Relaxed crystal structures

Cs2OsCl6 (Fm-3m), relaxed in r2SCAN+rVV10:
{"group": "Fm-3m", "cell": {"a": 10.124}, "sites": [["Cs", "8c", 0.25, 0.25, 0.25], ["Os", "4a", 0, 0, 0], ["Cl", "24e", 0.2317, 0, 0]]}

Cs2ReCl6 (Fm-3m), relaxed in r2SCAN+rVV10:
{"group": "Fm-3m", "cell": {"a": 10.168}, "sites": [["Cs", "8c", 0.25, 0.25, 0.25], ["Re", "4a", 0, 0, 0], ["Cl", "24e", 0.233, 0, 0]]}

CsFeCl4 (I41/a), relaxed in r2SCAN+rVV10:
{"group": "I4_1/a", "origin": 2, "cell": {"a": 6.848, "c": 16.872}, "sites": [["Fe", "4a", 0, 0.25, 0.125], ["Cs", "4b", 0, 0.25, 0.625], ["Cl", "16f", 0.0994, 0.0069, 0.1999]]}

Cs2AgCl4 (P4/mmm), relaxed in r2SCAN+rVV10:
{"group": "P4/mmm", "cell": {"a": 7.636, "c": 4.449}, "sites": [["Ag", "1a", 0, 0, 0], ["Cs", "2e", 0, 0.5, 0.5], ["Cl", "4j", 0.2262, 0.2262, 0]]}

CsRuCl6 (R-3), relaxed in r2SCAN+rVV10:
{"group": "R-3", "cell": {"a": 9.263, "c": 8.7}, "sites": [["Ru", "3a", 0, 0, 0], ["Cs", "3b", 0, 0, 0.5], ["Cl", "18f", 0.1755, 0.2222, 0.1534]]}

CsAgCl3 (Pm-3m), relaxed in r2SCAN+rVV10:
{"group": "Pm-3m", "cell": {"a": 5.101}, "sites": [["Cs", "1a", 0, 0, 0], ["Ag", "1b", 0.5, 0.5, 0.5], ["Cl", "3c", 0, 0.5, 0.5]]}

Cs2Ag2Cl5 (P4/mmm), relaxed in r2SCAN+rVV10:
{"group": "P4/mmm", "cell": {"a": 7.309, "c": 4.978}, "sites": [["Ag", "1a", 0, 0, 0], ["Ag", "1c", 0.5, 0.5, 0], ["Cs", "2e", 0, 0.5, 0.5], ["Cl", "4j", 0.24, 0.24, 0], ["Cl", "1d", 0.5, 0.5, 0.5]]}

CsPdCl3 (Pm-3m), relaxed in r2SCAN+rVV10:
{"group": "Pm-3m", "cell": {"a": 4.992}, "sites": [["Cs", "1a", 0, 0, 0], ["Pd", "1b", 0.5, 0.5, 0.5], ["Cl", "3c", 0, 0.5, 0.5]]}

Cs2MnCl6 (Fm-3m), relaxed in r2SCAN+rVV10:
{"group": "Fm-3m", "cell": {"a": 10.09}, "sites": [["Cs", "8c", 0.25, 0.25, 0.25], ["Mn", "4a", 0, 0, 0], ["Cl", "24e", 0.2265, 0, 0]]}

Cs2Cu2Cl5 (P4/mmm), relaxed in r2SCAN+rVV10:
{"group": "P4/mmm", "cell": {"a": 7.021, "c": 4.774}, "sites": [["Cu", "1a", 0, 0, 0], ["Cu", "1c", 0.5, 0.5, 0], ["Cs", "2e", 0, 0.5, 0.5], ["Cl", "4j", 0.2339, 0.2339, 0], ["Cl", "1d", 0.5, 0.5, 0.5]]}

Cs2RhCl6 (Fm-3m), relaxed in r2SCAN+rVV10:
{"group": "Fm-3m", "cell": {"a": 10.101}, "sites": [["Cs", "8c", 0.25, 0.25, 0.25], ["Rh", "4a", 0, 0, 0], ["Cl", "24e", 0.231, 0, 0]]}

CsOsCl6 (R-3), relaxed in r2SCAN+rVV10:
{"group": "R-3", "cell": {"a": 9.308, "c": 8.711}, "sites": [["Os", "3a", 0, 0, 0], ["Cs", "3b", 0, 0, 0.5], ["Cl", "18f", 0.1732, 0.222, 0.1535]]}

CsOsCl6 (R-3), relaxed in HSE06:
{"group": "R-3", "cell": {"a": 9.867, "c": 9.004}, "sites": [["Os", "3a", 0, 0, 0], ["Cs", "3b", 0, 0, 0.5], ["Cl", "18f", 0.1575, 0.2107, 0.1483]]}
